Relaxed crystal structures

Li2AuBi (F-43m), relaxed in PBEsol:
{"group": "F-43m", "cell": {"a": 6.694}, "sites": [["Li", "4a", 0, 0, 0], ["Li", "4c", 0.25, 0.25, 0.25], ["Au", "4b", 0.5, 0.5, 0.5], ["Bi", "4d", 0.75, 0.75, 0.75]]}

Na2AuAs (F-43m), relaxed in r2SCAN:
{"group": "F-43m", "cell": {"a": 6.727}, "sites": [["Na", "4a", 0, 0, 0], ["Na", "4c", 0.25, 0.25, 0.25], ["Au", "4b", 0.5, 0.5, 0.5], ["As", "4d", 0.75, 0.75, 0.75]]}

Li2AuAs (F-43m), relaxed in r2SCAN:
{"group": "F-43m", "cell": {"a": 6.257}, "sites": [["Li", "4a", 0, 0, 0], ["Li", "4c", 0.25, 0.25, 0.25], ["Au", "4b", 0.5, 0.5, 0.5], ["As", "4d", 0.75, 0.75, 0.75]]}

Li2AuBi (P63/mmc), relaxed in r2SCAN:
{"group": "P6_3/mmc", "cell": {"a": 4.814, "c": 8.666}, "sites": [["Li", "4f", "1/3", "2/3", 0.5884], ["Au", "2b", 0, 0, 0.25], ["Bi", "2c", "1/3", "2/3", 0.25]]}

Li2AuBi (P-3m1), relaxed in r2SCAN:
{"group": "P-3m1", "cell": {"a": 4.732, "c": 8.607}, "sites": [["Li", "2d", "1/3", "2/3", 0.6017], ["Li", "2d", "1/3", "2/3", 0.927], ["Au", "2c", 0, 0, 0.1765], ["Bi", "2d", "1/3", "2/3", 0.2632]]}

Na2AuBi (F-43m), relaxed in r2SCAN:
{"group": "F-43m", "cell": {"a": 7.148}, "sites": [["Na", "4a", 0, 0, 0], ["Na", "4c", 0.25, 0.25, 0.25], ["Au", "4b", 0.5, 0.5, 0.5], ["Bi", "4d", 0.75, 0.75, 0.75]]}
